Relaxed surfaces of VMo2 (P-3m1)

Miller indices refer to the conventional cell with roughly a = 4.4 Å, c = 2.7 Å. A slab's termination, or an adsorbate's site, needn't be the most stable one. Unless it was free, the lattice is the bulk crystal's, which may come from another functional.

A (01-11) slab (14 Mo and 7 V atoms), relaxed in r2SCAN:
21
Lattice="4.36 0 0 -2.18 4.6396 0 0 0 27.7595" pbc="T T F"
Mo 0 4.627 7.347
V 0 1.562 7.398
Mo 2.18 3.094 7.358
Mo 0 0.038 9.494
Mo 2.18 1.571 9.479
V 0 3.133 9.473
V 2.18 0.058 11.686
Mo 0 1.61 11.693
Mo 2.18 3.147 11.678
Mo 0 0.076 13.875
V 2.18 1.627 13.88
Mo 0 3.177 13.884
Mo 2.18 0.107 16.082
Mo 0 1.643 16.067
V 2.18 3.196 16.074
V 0 0.121 18.286
Mo 2.18 1.682 18.281
Mo 0 3.216 18.266
Mo 2.18 0.16 20.401
V 0 1.691 20.361
Mo 2.18 3.266 20.413

A (11-20) slab (14 Mo and 7 V atoms), relaxed in r2SCAN:
21
Lattice="2.696 0 0 0 7.5518 0 0 0 27.6601" pbc="T T F"
V 0 0 7.378
Mo 1.784 2.51 7.357
Mo 0.912 5.042 7.357
V 0 3.776 9.446
Mo 0.904 1.261 9.471
Mo 1.791 6.291 9.471
V 0 0 11.654
Mo 1.787 2.52 11.65
Mo 0.909 5.031 11.65
Mo 0.908 1.26 13.83
V 0 3.776 13.83
Mo 1.788 6.292 13.83
V 0 0 16.006
Mo 1.787 2.52 16.01
Mo 0.909 5.031 16.01
Mo 0.904 1.261 18.189
V 0 3.776 18.214
Mo 1.791 6.291 18.189
V 0 0 20.282
Mo 1.784 2.51 20.303
Mo 0.912 5.042 20.303

A (10-10) slab (8 Mo and 4 V atoms), relaxed in r2SCAN with the first 4 atoms held:
12
Lattice="2.696 0 0 0 4.36 0 0 0 28.425" pbc="T T F"
Mo 0.908 0 12.325
Mo 1.788 2.18 13.583
V 0 0 14.842
Mo 0.908 2.18 16.1
V 2.621 0 7.489
Mo 0.876 2.18 8.546
Mo 1.8 0 9.79
V 0.004 2.18 11.061
Mo 1.78 0 17.369
V 2.668 2.18 18.66
Mo 0.936 0 19.878
Mo 1.878 2.18 20.969

A (10-11) slab (14 Mo and 7 V atoms), relaxed in r2SCAN:
21
Lattice="4.36 0 0 2.18 4.6396 0 0 0 29.1925" pbc="T T F"
Mo 4.36 4.078 7.46
V 4.36 1.769 8.13
Mo 2.18 3.651 8.733
Mo 2.18 1.069 9.443
V 4.36 3.128 10.232
Mo 4.36 0.566 10.931
Mo 2.18 2.644 11.691
V 2.18 0.071 12.399
Mo 4.36 2.125 13.135
Mo 2.18 4.2 13.865
V 2.18 1.627 14.596
Mo 4.36 3.694 15.327
Mo 4.36 1.128 16.058
V 2.18 3.182 16.794
Mo 2.18 0.609 17.502
Mo 4.36 2.688 18.261
V 4.36 0.125 18.96
Mo 2.18 2.184 19.749
Mo 4.36 4.242 20.46
V 4.36 1.485 21.062
Mo 2.18 3.815 21.732

A (21-30) slab (20 Mo and 10 V atoms), relaxed in r2SCAN with the first 12 atoms held:
30
Lattice="2.696 0 0 0 11.5356 0 0 0 28.3758" pbc="T T F"
Mo 0.908 9.888 11.571
Mo 1.788 7.416 12.047
V 0 4.944 12.523
Mo 0.908 2.472 12.999
Mo 1.788 0 13.474
V 0 9.064 13.95
Mo 0.908 6.592 14.426
Mo 1.788 4.12 14.901
V 0 1.648 15.377
Mo 0.908 10.712 15.853
Mo 1.788 8.24 16.329
V 0 5.768 16.804
Mo 0.849 8.944 7.479
Mo 1.75 6.518 7.838
V 2.685 4.106 8.322
Mo 0.872 1.666 8.761
Mo 1.786 10.727 9.178
V 0.022 8.239 9.646
Mo 0.907 5.755 10.147
Mo 1.785 3.287 10.62
V 0.004 0.822 11.065
Mo 0.905 3.3 17.3
Mo 1.792 0.831 17.759
V 2.691 9.902 18.254
Mo 0.89 7.413 18.696
Mo 1.784 4.925 19.207
V 0.026 2.45 19.614
Mo 0.925 0.028 20.07
Mo 1.832 9.094 20.525
V 0.028 6.709 20.869

A (12-31) slab (20 Mo and 10 V atoms), relaxed in r2SCAN:
30
Lattice="5.1262 0 0 -0.9815 6.8644 0 0 0 25.9405" pbc="T T F"
Mo 0.885 1.442 7.465
V 2.249 3.798 7.496
Mo 3.613 6.037 7.451
Mo 3.218 1.153 8.542
Mo 4.625 3.433 8.536
V 0.855 5.733 8.557
V 0.451 0.798 9.764
Mo 1.828 3.099 9.809
Mo 3.203 5.38 9.811
Mo 2.775 0.418 11.078
V 4.149 2.709 11.071
Mo 0.393 5.001 11.082
Mo 1.35 2.334 12.334
Mo 5.089 0.063 12.353
V 2.732 4.627 12.358
Mo 3.667 1.967 13.607
Mo -0.072 4.239 13.588
V 1.304 6.538 13.583
V 0.868 1.592 14.87
Mo 2.242 3.884 14.862
Mo 3.643 6.165 14.858
Mo 3.189 1.202 16.132
Mo 0.833 5.786 16.13
V 4.566 3.504 16.177
Mo 0.392 0.868 17.405
Mo 1.8 3.149 17.399
V 3.181 5.432 17.383
V 2.768 0.503 18.445
Mo 4.132 2.86 18.475
Mo 0.423 5.128 18.489

A (10-12) slab (20 Mo and 10 V atoms), relaxed in r2SCAN:
30
Lattice="4.36 0 0 0 8.0186 0 0 0 26.0229" pbc="T T F"
Mo 0 6.324 7.44
V 0 0.978 7.529
Mo 0 3.682 7.465
Mo 2.18 2.71 8.525
Mo 2.18 0.023 8.576
V 2.18 5.408 8.561
V 0 1.791 9.805
Mo 0 4.475 9.826
Mo 0 7.137 9.822
Mo 2.18 0.931 11.118
Mo 2.18 3.598 11.093
V 2.18 6.27 11.112
Mo 0 0.035 12.382
V 0 2.714 12.374
Mo 0 5.388 12.392
Mo 2.18 1.847 13.641
Mo 2.18 4.513 13.631
V 2.18 7.187 13.649
Mo 0 0.951 14.905
V 0 3.631 14.91
Mo 0 6.303 14.93
V 2.18 0.091 16.218
Mo 2.18 2.764 16.201
Mo 2.18 5.426 16.196
Mo 0 1.859 17.447
V 0 4.493 17.462
Mo 0 7.191 17.498
V 2.18 0.904 18.494
Mo 2.18 3.577 18.583
Mo 2.18 6.219 18.558

A (01-12) slab (40 Mo and 20 V atoms), relaxed in r2SCAN:
60
Lattice="8.0186 0 0 0 8.7201 0 0 0 27.2751" pbc="T T F"
V 0.16 0 7.628
Mo 1.582 2.143 7.882
Mo 1.582 6.577 7.882
Mo 3.024 0 8.21
Mo 3.003 4.36 8.231
V 4.494 2.194 8.664
V 4.494 6.526 8.664
Mo 5.947 0 9.044
Mo 5.957 4.36 9.009
Mo 7.406 2.174 9.37
Mo 7.406 6.546 9.37
V 0.89 4.36 9.742
V 0.921 0 9.835
Mo 2.39 2.182 10.258
Mo 2.39 6.538 10.258
Mo 3.888 0 10.674
Mo 3.869 4.36 10.656
V 5.37 2.191 11.086
V 5.37 6.529 11.086
Mo 6.86 0 11.532
Mo 6.854 4.36 11.498
Mo 0.327 2.194 11.937
Mo 0.327 6.526 11.937
V 1.82 0 12.378
V 1.81 4.36 12.369
Mo 3.31 2.187 12.812
Mo 3.31 6.533 12.812
Mo 4.787 0 13.222
Mo 4.786 4.36 13.223
V 6.275 2.187 13.638
V 6.275 6.533 13.638
Mo 7.764 0 14.053
Mo 7.764 4.36 14.052
Mo 1.223 2.187 14.463
Mo 1.223 6.533 14.463
V 2.713 0 14.897
V 2.722 4.36 14.906
Mo 4.205 2.194 15.338
Mo 4.205 6.526 15.338
Mo 5.69 0 15.743
Mo 5.697 4.36 15.777
V 7.181 2.191 16.189
V 7.181 6.529 16.189
Mo 0.644 0 16.602
Mo 0.663 4.36 16.619
Mo 2.143 2.182 17.017
Mo 2.143 6.538 17.017
V 3.611 0 17.44
V 3.642 4.36 17.533
Mo 5.144 2.174 17.905
Mo 5.144 6.546 17.905
Mo 6.604 0 18.231
Mo 6.593 4.36 18.266
V 0.038 2.194 18.611
V 0.038 6.526 18.611
Mo 1.529 4.36 19.044
Mo 1.509 0 19.065
Mo 2.95 2.143 19.393
Mo 2.95 6.577 19.393
V 4.373 0 19.647

A (11-21) slab (18 Mo and 9 V atoms), relaxed in r2SCAN:
27
Lattice="5.1262 0 0 -0.4363 5.1076 0 0 0 29.2829" pbc="T T F"
Mo 0.41 4.243 7.498
V 2.779 3.132 8.015
Mo -0.012 1.957 8.457
Mo 2.316 0.7 8.958
V 4.258 4.629 9.511
Mo 1.468 3.437 10.138
Mo 3.774 2.242 10.679
V 0.983 1.06 11.242
Mo 2.869 4.99 11.833
Mo 0.063 3.793 12.374
V 2.402 2.617 12.95
Mo 4.728 1.428 13.515
Mo 1.918 0.23 14.067
V 3.817 4.157 14.641
Mo 1.027 2.976 15.215
Mo 3.343 1.779 15.767
V 0.542 0.59 16.332
Mo 2.445 4.522 16.908
Mo 4.765 3.324 17.45
V 1.962 2.147 18.04
Mo 4.297 0.964 18.604
Mo 1.04 4.877 19.145
V 3.376 3.686 19.772
Mo 0.628 2.507 20.325
Mo 2.957 1.25 20.826
V 0.166 0.075 21.268
Mo 2.098 4.072 21.785

A (02-21) slab (40 Mo and 20 V atoms), relaxed in r2SCAN:
60
Lattice="4.36 0 0 0 13.1652 0 0 0 30.0446" pbc="T T F"
V 0 13.147 7.574
Mo 0 4.995 8.029
Mo 2.18 11.664 7.955
Mo 2.18 3.606 8.427
Mo 0 10.234 8.411
V 0 2.217 8.926
V 2.18 8.795 8.916
Mo 2.18 0.743 9.323
Mo 0 7.326 9.364
Mo 2.18 5.882 9.8
Mo 0 12.466 9.883
V 0 4.413 10.338
V 2.18 11.004 10.355
Mo 2.18 2.961 10.896
Mo 0 9.524 10.886
Mo 0 1.513 11.437
Mo 2.18 8.089 11.399
V 2.18 0.047 11.936
V 0 6.624 11.893
Mo 2.18 5.158 12.421
Mo 0 11.732 12.451
Mo 0 3.717 12.973
Mo 2.18 10.289 12.976
V 2.18 2.253 13.498
V 0 8.825 13.481
Mo 0 0.782 13.993
Mo 2.18 7.363 13.98
Mo 0 5.925 14.51
Mo 2.18 12.503 14.508
V 2.18 4.463 15.021
V 0 11.037 15.024
Mo 0 2.998 15.537
Mo 2.18 9.575 15.535
Mo 2.18 1.553 16.052
Mo 0 8.137 16.064
V 0 0.083 16.547
V 2.18 6.676 16.564
Mo 0 5.211 17.069
Mo 2.18 11.784 17.072
Mo 2.18 3.769 17.593
Mo 0 10.343 17.624
V 0 2.289 18.108
V 2.18 8.876 18.151
Mo 2.18 0.823 18.608
Mo 0 7.412 18.645
Mo 0 12.54 19.148
Mo 2.18 5.977 19.159
V 0 4.497 19.69
V 2.18 11.087 19.706
Mo 2.18 3.035 20.162
Mo 0 9.618 20.244
Mo 0 1.592 20.722
Mo 2.18 8.174 20.681
V 2.18 0.119 21.119
V 0 6.705 21.128
Mo 2.18 5.266 21.633
Mo 0 11.895 21.618
Mo 2.18 10.506 22.016
Mo 0 3.837 22.09
V 2.18 2.353 22.47
